Relaxed structures from a DFT study of one NH3 molecule in amorphous SiO2 of low density

They can include metastable forms, forms that only their symmetry keeps from distorting, and reference structures, such as a clean host or a free molecule. Many lattices were held, and may come from another functional. Learned potentials proposed many of the starting structures, and made any amorphous part.

A cell of the film with one added NH3 (3 H, 1 N, 72 O and 36 Si atoms), relaxed in r2SCAN+rVV10:
112
Lattice="12.5069 0.0057 0.1266 0.0006 11.9632 -0.1631 0.1262 -0.1593 12.4645" pbc="T T T"
O 6.274 5.477 0.244
Si 12.176 10.475 0.164
O 10.221 1.146 0.275
O 3.618 3.178 0.569
Si 6.963 1.152 0.707
Si 3.81 1.579 0.692
Si 7.508 6.36 0.801
O 0.596 11.541 0.858
O 5.372 1.25 1.079
O 3.301 5.7 1.081
Si 2.469 7.085 1.111
Si 12.097 5.711 1.193
O 0.899 6.644 1.213
O 11.17 9.673 1.164
O 8.562 5.403 1.575
O 2.817 0.962 1.786
Si 9.69 1.094 1.791
O 10.876 6.54 1.848
O 8.065 1.333 1.874
O 12.176 4.273 1.949
O 7.028 7.5 1.859
Si 1.621 11.928 2.045
O 2.953 8.011 2.328
O 8.742 9.408 2.436
Si 10.227 10.072 2.418
O 10.051 11.681 2.407
O 10.426 2.298 2.566
O 2.293 10.577 2.615
Si 9.637 5.911 2.695
Si 11.244 3.567 3.086
Si 7.898 8.173 3.06
O 0.784 0.75 3.337
Si 2.415 9.149 3.343
O 10.178 4.687 3.592
O 8.952 7.049 3.603
O 10.981 9.504 3.723
O 0.966 8.632 3.816
O 12.234 3.105 4.255
O 6.926 8.546 4.286
Si 0.372 1.692 4.567
O 3.415 9.292 4.59
Si 12.143 9.061 4.73
O 1.65 2.057 5.479
O 11.775 0.913 5.557
O 11.683 7.787 5.61
O 12.491 10.335 5.684
O 9.972 11.046 5.782
Si 6.821 8.893 5.863
Si 3.775 9.474 6.147
O 7.436 10.382 6.061
Si 11.473 11.506 6.162
O 5.283 8.918 6.344
O 3.624 11.033 6.578
O 7.709 7.862 6.777
Si 8.775 10.83 6.83
Si 1.816 2.428 7.041
Si 11.743 7.246 7.132
O 2.762 8.626 7.063
O 12.35 5.734 7.227
O 1.918 4.018 7.265
O 3.115 1.587 7.534
O 10.224 7.242 7.675
O 8.563 0.251 7.773
O 11.577 11.741 7.76
Si 3.086 0.009 7.94
O 0.53 1.952 7.909
Si 8.867 8.082 7.917
O 0.256 8.186 7.875
O 9.204 9.668 7.888
Si 1.08 5.176 8.007
Si 1.847 8.004 8.221
O 1.58 11.589 8.243
O 2.117 6.396 8.257
Si 0.236 0.522 8.642
O 4.021 11.762 9.052
Si 8.435 0.439 9.36
O 0.474 4.636 9.44
O 8.354 7.65 9.376
O 7.922 1.968 9.54
O 2.248 8.671 9.653
O 7.369 11.3 9.726
H 11.021 2.901 10.013
O 9.771 0.234 10.18
O 12.35 0.827 10.286
O 5.468 1.615 10.396
O 6.658 4.058 10.375
O 6.182 6.678 10.465
Si 4.537 0.298 10.628
Si 6.817 2.474 10.593
O 0.892 6.821 10.745
Si 7.499 7.61 10.725
N 10.703 2.581 10.931
Si 0.696 5.241 10.925
H 9.711 2.809 11.023
Si 1.71 8.165 11.101
Si 6.826 10.666 11.113
O 5.244 10.963 11.122
Si 10.959 0.601 11.223
O 4.333 4.856 11.165
Si 5.888 5.246 11.16
O 7.098 9.095 11.193
O 11.435 11.035 11.517
H 11.189 3.154 11.626
O 3.461 0.775 11.732
O 1.883 4.426 11.675
O 0.776 9.243 11.805
O 8.309 6.91 11.954
O 7.377 2.178 12.088
O 11.946 5.138 12.088
O 2.848 7.731 12.176
Si 3.345 4.425 12.372
O 7.432 11.488 12.372

A cell of the film with one added NH3 (3 H, 1 N, 72 O and 36 Si atoms), relaxed in r2SCAN+rVV10:
112
Lattice="12.5069 0.0057 0.1266 0.0006 11.9632 -0.1631 0.1262 -0.1593 12.4645" pbc="T T T"
O 7.276 11.503 -0.002
Si 12.229 10.301 0.203
O 6.211 5.564 0.297
O 3.591 3.179 0.481
Si 3.7 1.581 0.645
Si 7.499 6.379 0.822
O 0.51 11.465 0.893
Si 6.867 0.937 0.975
O 5.194 1.17 1.112
O 3.213 5.66 1.102
Si 12.108 5.786 1.127
Si 2.474 7.093 1.091
O 0.874 6.775 1.15
O 11.216 9.492 1.184
Si 9.829 1.145 1.595
O 8.526 5.395 1.598
O 2.61 1.087 1.723
O 8.255 1.434 1.765
O 10.858 6.545 1.815
O 12.306 4.373 1.905
O 7.072 7.538 1.89
Si 1.575 11.918 2.029
O 10.124 11.657 2.13
O 2.952 8.02 2.318
O 10.677 2.263 2.376
Si 10.274 10.067 2.377
H 5.737 11.224 2.402
O 8.77 9.436 2.503
O 2.421 10.613 2.486
N 6.586 11.787 2.471
H 7.384 11.157 2.601
Si 9.655 5.87 2.671
Si 11.381 3.571 2.971
Si 7.955 8.154 3.104
Si 2.455 9.212 3.29
O 0.762 0.593 3.428
H 6.505 0.397 3.475
O 10.236 4.61 3.497
O 9.004 7.016 3.616
O 11.004 9.654 3.746
O 0.983 8.812 3.793
O 12.361 3.091 4.147
O 6.973 8.552 4.319
O 3.452 9.379 4.543
Si 0.377 1.666 4.565
Si 12.167 9.185 4.745
O 1.637 1.983 5.519
O 11.7 1.012 5.561
O 11.732 7.881 5.588
O 12.459 10.441 5.736
O 9.915 11.15 5.805
Si 6.81 8.923 5.89
Si 3.748 9.524 6.123
O 7.414 10.422 6.062
Si 11.417 11.606 6.18
O 5.262 8.98 6.33
O 3.531 11.067 6.583
O 7.676 7.904 6.829
Si 8.735 10.884 6.863
O 2.729 8.64 6.994
Si 1.802 2.441 7.061
Si 11.756 7.3 7.101
O 1.901 4.038 7.197
O 12.356 5.787 7.159
O 3.086 1.601 7.598
O 10.227 7.299 7.618
O 8.472 0.272 7.843
O 11.521 11.842 7.777
Si 1.071 5.202 7.948
Si 8.874 8.119 7.932
O 0.26 8.213 7.884
O 9.199 9.708 7.885
Si 3.029 0.018 7.988
O 0.514 2.025 7.961
O 2.13 6.409 8.186
Si 1.859 8.012 8.188
O 1.512 11.653 8.327
Si 0.175 0.61 8.671
O 3.984 11.683 9.064
Si 8.383 0.401 9.445
O 0.461 4.672 9.371
O 8.415 7.686 9.406
O 2.311 8.669 9.614
O 7.922 1.906 9.741
O 7.343 11.231 9.791
O 9.763 0.094 10.178
O 12.205 0.882 10.322
O 5.417 1.559 10.375
O 6.254 6.581 10.407
Si 4.496 0.254 10.64
O 6.626 3.953 10.558
O 0.972 6.811 10.684
Si 7.511 7.569 10.722
Si 6.771 2.365 10.777
Si 0.67 5.24 10.868
Si 1.82 8.119 11.066
Si 10.975 0.251 11.196
O 4.299 4.933 11.173
Si 5.877 5.219 11.203
O 7.01 9.02 11.199
Si 6.776 10.602 11.172
O 5.198 10.931 11.169
O 11.45 10.75 11.492
O 1.843 4.413 11.625
O 3.369 0.727 11.7
O 0.919 9.185 11.846
O 11.928 5.234 12.034
O 8.318 6.906 11.975
O 2.957 7.681 12.141
O 7.17 1.972 12.268
Si 3.294 4.435 12.337
O 10.504 1.047 12.522

A cell of the film with one added NH3 (3 H, 1 N, 72 O and 36 Si atoms), relaxed in r2SCAN+rVV10:
112
Lattice="12.5069 0.0057 0.1266 0.0006 11.9632 -0.1631 0.1262 -0.1593 12.4645" pbc="T T T"
Si 3.215 4.495 0.091
Si 12.218 10.144 0.136
O 6.347 5.496 0.287
Si 6.974 1.121 0.673
Si 3.851 1.577 0.795
Si 7.555 6.456 0.774
O 0.623 11.278 0.766
O 3.657 3.174 0.925
O 3.343 5.717 1.148
O 11.059 9.561 1.104
O 5.411 1.184 1.155
Si 2.61 7.147 1.24
Si 12.182 6.006 1.286
O 8.709 5.571 1.482
O 1.028 6.825 1.453
Si 9.808 1.067 1.593
O 2.835 0.75 1.72
O 8.192 1.277 1.731
O 12.2 4.458 1.863
O 7.075 7.58 1.851
Si 1.593 11.78 1.982
O 10.978 6.738 2.09
O 10.555 2.366 2.179
O 10.185 11.696 2.274
Si 10.272 10.073 2.422
O 3.135 7.993 2.507
O 8.778 9.462 2.602
Si 9.681 5.992 2.722
O 2.195 10.467 2.673
Si 11.269 3.62 2.899
Si 7.887 8.2 3.118
O 0.736 0.703 3.193
O 10.15 4.646 3.485
Si 2.469 9.101 3.469
O 8.899 7.038 3.67
O 11.162 9.574 3.663
O 1.063 8.523 4.018
O 12.21 3.06 4.063
O 6.844 8.558 4.293
Si 0.305 1.648 4.425
O 3.461 9.404 4.685
Si 12.199 9.068 4.78
O 11.663 0.894 5.386
O 1.52 2.009 5.423
O 11.594 7.884 5.693
O 12.507 10.385 5.694
O 9.923 10.996 5.72
Si 6.77 8.916 5.871
O 7.388 10.409 6.036
Si 11.411 11.52 6.065
Si 3.771 9.567 6.249
O 5.264 8.966 6.447
O 3.625 11.134 6.647
O 7.696 7.878 6.73
Si 8.736 10.835 6.796
Si 1.694 2.486 6.962
O 1.815 4.073 7.124
Si 11.698 7.306 7.207
O 2.713 8.782 7.159
O 12.296 5.798 7.265
O 2.992 1.67 7.493
O 8.551 0.264 7.741
O 11.467 11.821 7.658
O 10.179 7.283 7.762
O 0.419 2.035 7.884
Si 8.801 8.103 7.915
O 9.143 9.691 7.88
Si 2.986 0.112 7.952
Si 1.076 5.234 7.983
O 0.225 8.227 7.961
O 2.135 6.452 8.118
O 1.463 11.673 8.223
Si 1.831 8.038 8.272
Si 0.109 0.592 8.551
O 3.85 -0.047 9.273
Si 8.391 0.386 9.333
O 8.174 7.681 9.327
O 0.581 4.67 9.415
O 8.048 1.94 9.618
O 7.242 11.304 9.634
O 2.244 8.606 9.744
O 9.69 -0.047 10.162
O 12.102 0.832 10.211
O 5.536 1.67 10.253
O 6.719 4.091 10.385
O 6.056 6.64 10.517
Si 4.511 0.467 10.611
Si 6.88 2.504 10.578
Si 7.341 7.633 10.687
O 1.515 6.418 10.836
H 12.414 2.574 10.89
H 11.134 3.596 11.035
Si 0.692 4.975 11.048
Si 6.703 10.696 11.041
Si 10.945 0.094 11.13
O 6.878 9.116 11.11
O 5.151 11.101 11.118
Si 5.877 5.194 11.237
Si 1.872 7.923 11.181
O 4.368 4.653 11.332
O 11.581 10.643 11.34
N 12.073 3.401 11.385
O 3.521 1.05 11.736
O 1.868 4.166 11.92
O 8.245 7.035 11.9
O 0.688 8.778 11.872
O 7.301 2.197 12.109
O 12.044 5.711 12.171
O 7.419 11.48 12.271
H 11.989 3.177 12.379
O 3.016 7.867 12.352
O 10.474 0.839 12.501

A cell of the film with one added NH3 (3 H, 1 N, 72 O and 36 Si atoms), relaxed in r2SCAN+rVV10:
112
Lattice="12.5069 0.0057 0.1266 0.0006 11.9632 -0.1631 0.1262 -0.1593 12.4645" pbc="T T T"
O 2.94 7.883 -0.073
Si 3.26 4.465 0.064
H 2.812 10.35 0.062
O 10.363 1.026 0.156
Si 12.129 10.142 0.209
O 6.332 5.505 0.358
Si 7.001 1.124 0.696
Si 3.856 1.517 0.729
O 3.625 3.102 0.851
Si 7.546 6.432 0.884
O 0.531 11.278 0.861
O 5.415 1.152 1.122
O 10.936 9.587 1.146
O 3.372 5.607 1.203
Si 12.206 5.805 1.224
Si 2.603 7.024 1.252
O 1.022 6.676 1.379
O 2.817 0.672 1.616
O 8.644 5.493 1.603
Si 9.789 1.088 1.692
O 8.169 1.319 1.793
O 12.267 4.338 1.936
O 10.974 6.602 1.92
O 7.079 7.556 1.966
Si 1.586 11.748 2.01
O 10.512 2.349 2.353
O 10.137 11.715 2.383
O 3.093 7.876 2.534
Si 10.222 10.097 2.506
O 2.252 10.394 2.569
Si 9.725 5.956 2.733
O 8.73 9.498 2.717
Si 11.31 3.579 2.998
Si 7.919 8.18 3.211
O 0.836 0.66 3.294
Si 2.471 9.05 3.439
O 10.242 4.671 3.566
O 9.021 7.064 3.677
O 11.162 9.582 3.706
O 1.051 8.525 3.988
O 12.239 3 4.167
O 6.891 8.484 4.414
Si 0.366 1.601 4.519
O 3.473 9.402 4.637
Si 12.198 9.027 4.803
O 11.762 0.814 5.496
O 1.599 1.982 5.486
O 11.611 7.783 5.648
O 12.547 10.287 5.782
O 10.01 10.927 5.84
Si 6.767 8.915 5.968
O 7.44 10.389 6.114
Si 3.723 9.544 6.217
Si 11.498 11.452 6.196
O 5.239 9.021 6.47
O 3.505 11.098 6.64
O 7.623 7.876 6.894
Si 8.791 10.804 6.881
Si 1.743 2.458 7.025
O 2.66 8.684 7.047
O 1.838 4.046 7.184
Si 11.673 7.229 7.177
O 12.263 5.718 7.304
O 3.045 1.655 7.57
O 10.15 7.237 7.707
O 8.651 0.27 7.771
O 11.589 11.764 7.785
O 0.462 2.011 7.925
O 0.18 8.176 7.912
Si 3.029 0.092 8.005
Si 1.059 5.192 8.02
Si 8.809 8.075 7.998
O 9.153 9.664 7.986
O 2.103 6.419 8.134
Si 1.785 8.008 8.22
O 1.556 11.715 8.457
Si 0.173 0.619 8.697
O 4.053 -0.116 9.212
Si 8.5 0.467 9.354
O 8.301 7.621 9.449
O 0.616 4.665 9.502
O 8.109 2.016 9.59
O 2.197 8.682 9.623
O 7.372 11.364 9.671
O 9.776 0.089 10.224
O 5.598 1.759 10.195
O 12.18 0.918 10.341
O 6.812 4.15 10.44
Si 4.653 0.506 10.54
Si 6.958 2.559 10.573
O 6.108 6.683 10.594
O 1.492 6.709 10.813
Si 7.425 7.631 10.78
Si 0.914 5.246 10.993
O 6.98 9.143 11.126
H 3.766 10.002 11.14
Si 6.86 10.727 11.063
H 2.321 10.771 11.098
O 5.311 11.167 11.104
Si 11.006 0.197 11.233
Si 1.982 8.253 11.229
O 4.433 4.65 11.334
Si 5.93 5.222 11.285
O 11.58 10.697 11.395
N 2.822 9.993 11.533
O 3.587 0.996 11.646
O 1.943 4.252 11.799
O 8.267 7.038 12.035
O 0.614 8.762 11.996
O 7.327 2.169 12.097
O 12.117 5.365 12.099
O 7.521 11.476 12.337

A cell of the film with one added NH3 (3 H, 1 N, 72 O and 36 Si atoms), relaxed in r2SCAN+rVV10:
112
Lattice="12.5069 0.0057 0.1266 0.0006 11.9632 -0.1631 0.1262 -0.1593 12.4645" pbc="T T T"
Si 12.221 10.349 0.079
O 6.163 5.56 0.238
Si 6.956 1.146 0.607
O 3.553 3.126 0.645
Si 3.788 1.528 0.68
Si 7.43 6.426 0.741
O 0.543 11.55 0.681
H 4.59 10.246 0.938
O 5.37 1.209 1.035
O 3.189 5.633 1.095
Si 12.049 5.742 1.117
O 0.83 6.708 1.117
Si 2.421 7.054 1.073
O 11.203 9.589 1.086
O 8.468 5.454 1.505
Si 9.751 1.098 1.595
O 2.841 0.78 1.736
O 8.125 1.284 1.719
O 10.808 6.551 1.77
O 7.02 7.606 1.795
O 12.2 4.351 1.947
N 4.718 10.068 1.934
Si 1.505 11.911 1.945
H 5.294 9.231 2.007
O 10.15 11.684 2.194
O 10.462 2.33 2.325
O 2.883 7.977 2.292
Si 10.303 10.074 2.348
H 5.256 10.848 2.307
O 8.806 9.444 2.434
Si 9.57 5.92 2.611
O 1.899 10.522 2.631
Si 11.203 3.59 2.981
Si 7.909 8.224 3.018
O 0.68 0.886 3.126
Si 2.39 9.143 3.299
O 10.081 4.66 3.468
O 8.913 7.056 3.549
O 11.113 9.582 3.646
O 1.028 8.499 3.929
O 12.073 3.095 4.228
O 6.902 8.625 4.211
Si 0.27 1.688 4.454
O 3.401 9.393 4.523
Si 12.182 9.034 4.72
O 11.725 0.823 5.425
O 1.547 2.03 5.378
O 11.578 7.807 5.584
O 12.504 10.299 5.704
Si 6.767 8.958 5.793
O 9.953 10.959 5.752
O 7.389 10.442 6.007
Si 3.703 9.514 6.094
Si 11.449 11.459 6.111
O 5.234 9.003 6.283
O 3.458 11.045 6.583
O 7.657 7.907 6.68
Si 8.734 10.841 6.793
Si 1.705 2.444 6.932
O 2.721 8.598 6.977
O 1.814 4.032 7.119
Si 11.672 7.266 7.108
O 12.252 5.748 7.213
O 2.991 1.611 7.46
O 8.564 0.291 7.699
O 10.158 7.295 7.663
O 11.514 11.763 7.704
O 0.414 2.002 7.818
O 0.221 8.187 7.835
Si 2.966 0.056 7.935
Si 1.008 5.163 7.94
Si 8.777 8.099 7.862
O 9.087 9.693 7.894
Si 1.819 7.973 8.144
O 2.07 6.369 8.155
O 1.477 11.7 8.357
Si 0.105 0.619 8.602
O 3.971 11.839 8.994
Si 8.346 0.472 9.277
O 8.199 7.608 9.275
O 0.478 4.583 9.379
O 7.869 1.999 9.476
O 2.268 8.609 9.582
O 7.24 11.341 9.585
O 9.637 0.168 10.16
O 12.079 0.957 10.227
O 5.436 1.664 10.359
O 6.607 4.109 10.361
O 6.027 6.694 10.439
Si 6.794 2.526 10.548
Si 4.492 0.361 10.571
Si 7.366 7.61 10.635
O 0.967 6.723 10.686
Si 0.661 5.153 10.881
Si 1.779 8.064 11.034
Si 6.748 10.69 10.985
Si 10.896 0.275 11.133
O 7.001 9.12 11.06
O 5.169 11.001 11.063
O 4.257 4.778 11.194
Si 5.785 5.258 11.155
O 11.444 10.774 11.344
O 3.422 0.818 11.687
O 1.81 4.31 11.673
O 0.868 9.152 11.77
O 8.199 6.952 11.87
O 7.332 2.213 12.042
O 11.899 5.153 12.026
O 2.913 7.651 12.125
O 7.412 11.499 12.223
Si 3.258 4.347 12.396
O 10.42 0.984 12.515

A cell of the film with one added NH3 (3 H, 1 N, 72 O and 36 Si atoms), relaxed in r2SCAN+rVV10:
112
Lattice="12.318 -0.1508 -0.2036 -0.1481 12.188 0.2682 -0.2065 0.2695 12.4608" pbc="T T T"
O 3.642 2.741 0.275
O 5.242 9.201 0.44
O 5.877 11.772 0.376
Si 11.824 1.909 0.463
Si 12.032 7.135 0.543
O 9.308 11.178 0.546
O 1.108 2.313 0.746
O 6.176 2.119 0.804
Si 5.062 3.305 0.8
O 10.932 3.169 0.888
O 3.432 11.059 0.853
Si 10.475 4.69 1.036
O 11.826 5.592 1
Si 4.3 8.026 1.055
Si 10.835 11.336 1.092
O 11.327 0.647 1.37
O 5.221 7.017 1.881
O -0.002 8.129 2.067
O 3.246 8.745 2.07
Si 2.866 10.323 2.175
O 1.268 10.469 2.201
O 4.939 3.808 2.317
O 11.073 10.252 2.263
O 9.645 4.862 2.402
Si 0.091 9.543 2.803
O 7.594 6.544 2.881
Si 6.045 6.903 3.255
Si 8.43 5.231 3.375
O 7.37 3.998 3.489
O 3.451 10.951 3.538
Si 5.747 4.094 3.679
O 5.454 5.641 4.108
O 5.943 8.261 4.138
O 0.384 9.186 4.347
O 3.543 0.965 4.655
O 5.252 3.05 4.782
O 9.078 5.599 4.817
Si 3.104 11.573 4.988
O 1.554 11.253 5.423
Si 4.331 2.02 5.596
O 9.97 8.024 5.611
Si 6.353 8.491 5.7
Si 0.987 9.752 5.74
Si 8.96 6.765 5.909
O 7.086 9.918 5.936
O 7.427 7.311 6.031
O 4.031 10.833 6.102
O 2.272 8.923 6.338
O 3.225 2.865 6.42
O 5.293 1.132 6.534
O 9.617 10.511 6.474
O 4.986 8.447 6.598
O 12.056 9.521 6.565
O 7.759 0.137 6.65
Si 10.487 9.152 6.687
Si 3.732 9.447 6.905
Si 8.079 10.763 6.909
O 9.42 6.155 7.357
Si 6.479 0.681 7.505
Si 2.911 2.996 7.997
O 10.185 8.502 8.157
O 1.794 1.903 8.44
O 2.347 4.45 8.387
H 0.096 5.637 8.43
O 7.973 10.236 8.445
O 6.825 1.956 8.459
O 3.636 9.696 8.497
Si 9.337 7.184 8.613
O 4.283 2.629 8.752
O 5.862 11.636 8.755
O 7.756 7.412 8.867
H 12.106 4.063 8.986
N 0.163 5.154 9.327
Si 5.726 2.64 9.449
Si 6.802 10.544 9.524
O 2.22 11.661 9.489
Si 1.604 0.827 9.626
O 0.029 0.426 9.691
H 11.854 5.488 9.771
O 6.16 4.14 9.865
Si 2.098 5.058 9.921
O 6.136 9.13 9.936
Si 3.09 10.364 9.866
O 9.957 6.631 10.006
O 1.979 6.69 10.145
Si 6.866 7.713 10.188
O 3.706 4.949 10.374
O 5.715 6.649 10.469
O 9.649 12.251 10.524
Si 11.326 0.336 10.711
O 2.213 9.263 10.664
O 5.526 1.735 10.77
Si 5.22 5.148 10.758
O 4.244 10.915 10.87
O 7.398 11.091 10.915
O 2.076 1.452 11.056
O 1.536 4.03 11.1
Si 2.067 7.788 11.31
O 11.324 1.833 11.358
O 7.948 7.667 11.417
Si 9.38 6.923 11.519
Si 8.473 12.045 11.629
O 7.895 1.246 11.785
Si 2.008 2.781 12.018
Si 6.31 1.321 12.114
O 0.696 7.724 12.155
O 11.544 11.464 12.184
O 5.404 4.779 12.33
O 9.319 5.486 12.275
O 3.303 7.516 12.338
O 10.43 7.876 12.302
Si 4.558 10.955 12.453

A cell of the film with one added NH3 (3 H, 1 N, 72 O and 36 Si atoms), relaxed in r2SCAN+rVV10:
112
Lattice="12.318 -0.1508 -0.2036 -0.1481 12.188 0.2682 -0.2065 0.2695 12.4608" pbc="T T T"
O 5.685 4.436 0.009
O 5.923 11.67 0.234
O 3.664 2.703 0.312
Si 11.811 1.944 0.409
O 9.305 11.213 0.433
O 5.268 9.134 0.496
Si 12.026 7.153 0.622
O 1.1 2.325 0.741
O 6.193 1.974 0.774
O 10.915 3.203 0.814
Si 5.108 3.183 0.862
O 3.481 11.033 0.873
Si 10.444 4.714 1.041
Si 10.824 11.37 1.005
O 11.797 5.612 1.068
Si 4.27 7.983 1.062
O 11.286 0.682 1.308
O 5.122 6.902 1.874
O 3.233 8.732 2.08
O -0.059 8.14 2.162
Si 2.855 10.315 2.181
O 11.045 10.309 2.206
O 1.254 10.459 2.16
O 5.003 3.597 2.404
O 9.613 4.779 2.418
O 7.526 6.436 2.834
Si 0.051 9.595 2.806
Si 5.983 6.798 3.23
Si 8.421 5.194 3.401
O 3.383 10.993 3.548
O 7.399 3.933 3.612
Si 5.771 3.997 3.762
O 5.41 5.546 4.106
O 5.888 8.163 4.088
H 8.889 11.077 4.091
H 7.603 12.098 4.276
O 0.301 9.313 4.366
H 9.245 0.359 4.541
O 3.479 1.01 4.707
N 8.456 11.756 4.72
O 9.096 5.663 4.794
O 5.281 2.995 4.905
Si 3.059 11.609 5.013
O 1.523 11.297 5.487
Si 6.337 8.473 5.631
Si 4.241 2.053 5.687
O 9.948 8.082 5.652
O 7.052 9.911 5.697
Si 0.953 9.786 5.77
Si 8.961 6.8 5.92
O 7.413 7.311 6.013
O 4.023 10.851 6.082
O 2.266 8.935 6.269
O 3.157 2.998 6.448
O 4.977 8.453 6.543
O 9.679 10.556 6.519
Si 8.06 10.912 6.544
O 7.592 0.235 6.619
O 12.071 9.505 6.636
O 5.077 1.143 6.713
Si 10.482 9.179 6.761
Si 3.724 9.444 6.853
O 9.432 6.162 7.346
Si 6.366 0.697 7.56
Si 2.887 3.098 8.039
O 7.821 10.245 8.097
O 10.183 8.507 8.215
O 3.612 9.656 8.449
O 1.915 1.885 8.464
O 6.775 1.986 8.474
O 2.223 4.494 8.551
Si 9.38 7.151 8.634
O 4.316 2.929 8.757
O 5.798 11.653 8.814
O 7.788 7.342 8.891
Si 6.839 10.505 9.335
Si 5.731 2.711 9.474
O 2.242 11.627 9.502
O 0.079 0.448 9.644
Si 1.658 0.809 9.63
O 6.167 9.11 9.837
Si 3.052 10.279 9.829
O 6.304 4.13 10.008
O 9.997 6.621 10.031
Si 2.361 5.046 10.079
O 9.85 0.112 10.154
Si 6.956 7.759 10.21
O 1.811 6.551 10.256
O 3.911 5.073 10.446
O 2.117 9.162 10.541
Si 11.36 0.38 10.644
O 5.413 1.749 10.741
O 5.898 6.662 10.69
O 7.535 10.999 10.714
Si 5.426 5.16 10.919
O 4.187 10.738 10.885
O 2.099 1.424 11.08
O 1.643 4.024 11.118
O 11.362 1.868 11.302
Si 1.999 7.757 11.323
O 8.065 7.843 11.404
Si 9.435 6.989 11.521
Si 8.495 12.024 11.471
O 7.846 1.203 11.586
Si 6.285 1.247 12.005
Si 2.035 2.743 12.046
O 11.561 11.504 12.125
O 9.282 5.58 12.324
O 3.296 7.535 12.288
O 0.726 7.772 12.288
O 10.478 7.925 12.324
Si 4.565 10.858 12.438

A cell of the film with one added NH3 (3 H, 1 N, 72 O and 36 Si atoms), relaxed in r2SCAN+rVV10:
112
Lattice="12.318 -0.1508 -0.2036 -0.1481 12.188 0.2682 -0.2065 0.2695 12.4608" pbc="T T T"
O 3.678 2.804 0.225
O 5.835 11.736 0.313
O 5.215 9.173 0.412
O 9.272 11.142 0.529
Si 12.05 7.058 0.572
Si 11.874 1.923 0.765
O 6.135 2.038 0.843
O 1.191 2.368 0.788
O 10.76 3.134 0.769
Si 5.092 3.278 0.828
O 3.387 11.025 0.812
Si 10.381 4.662 0.964
O 11.78 5.511 0.988
Si 4.275 8 1.023
Si 10.807 11.246 1.073
O 11.309 0.51 1.446
O 5.184 6.986 1.857
O 3.23 8.727 2.046
O 0.059 8.007 2.119
Si 2.83 10.303 2.146
O 11.028 10.101 2.2
O 1.231 10.416 2.187
O 4.928 3.776 2.344
O 9.593 4.833 2.37
Si 0.069 9.461 2.784
N -0.048 2.579 2.912
O 7.557 6.536 2.855
H 0.362 3.511 2.985
Si 6.012 6.899 3.232
H 0.62 1.921 3.316
H 11.425 2.4 3.279
Si 8.407 5.24 3.363
O 7.35 4.005 3.533
O 3.414 10.995 3.485
Si 5.727 4.098 3.705
O 5.416 5.649 4.101
O 5.911 8.266 4.098
O 0.354 9.172 4.342
O 3.482 1.006 4.657
O 5.214 3.071 4.818
O 9.084 5.642 4.783
Si 3.074 11.598 4.948
O 1.523 11.276 5.37
Si 4.273 2.051 5.618
O 9.947 8.074 5.579
Si 6.335 8.505 5.656
Si 0.957 9.774 5.712
Si 8.955 6.802 5.886
O 7.062 9.936 5.875
O 7.41 7.329 5.992
O 4.009 10.855 6.051
O 2.25 8.952 6.299
O 3.177 2.922 6.442
O 9.586 10.558 6.426
O 12.031 9.588 6.538
O 7.689 0.155 6.59
O 5.207 1.15 6.567
O 4.965 8.469 6.554
Si 10.464 9.201 6.656
Si 3.711 9.468 6.859
Si 8.042 10.79 6.852
O 9.418 6.199 7.329
Si 6.435 0.692 7.486
Si 2.906 3.022 8.034
O 10.178 8.557 8.125
O 6.819 1.959 8.435
O 3.608 9.714 8.449
O 7.94 10.264 8.385
O 1.884 1.851 8.456
O 2.278 4.448 8.509
Si 9.374 7.217 8.595
O 4.334 2.8 8.747
O 5.828 11.651 8.739
O 7.787 7.448 8.857
Si 5.773 2.673 9.452
Si 6.798 10.575 9.492
O 2.131 11.603 9.529
O 0.017 0.514 9.748
Si 1.6 0.818 9.662
Si 3.034 10.315 9.835
O 6.322 4.127 9.916
O 6.143 9.158 9.921
Si 2.389 5.024 10.03
O 9.994 6.698 9.993
O 1.898 6.556 10.164
Si 6.953 7.79 10.198
O 9.825 0.191 10.309
O 3.935 5.012 10.415
O 5.899 6.66 10.591
O 2.183 9.154 10.579
Si 11.357 0.401 10.814
O 5.515 1.761 10.76
Si 5.457 5.151 10.847
O 4.189 10.858 10.839
O 7.426 11.146 10.851
O 2.127 1.451 11.072
O 1.615 4.045 11.067
Si 2.036 7.714 11.29
O 8.056 7.856 11.396
Si 9.429 7.003 11.498
O 11.457 1.794 11.596
Si 8.483 12.08 11.626
O 7.864 1.247 11.814
Si 2.023 2.782 12.021
Si 6.279 1.293 12.106
O 0.719 7.658 12.194
O 11.519 11.387 12.174
O 9.242 5.574 12.252
O 3.304 7.477 12.293
O 10.489 7.889 12.335
O 5.551 4.739 12.406
Si 4.515 10.919 12.415
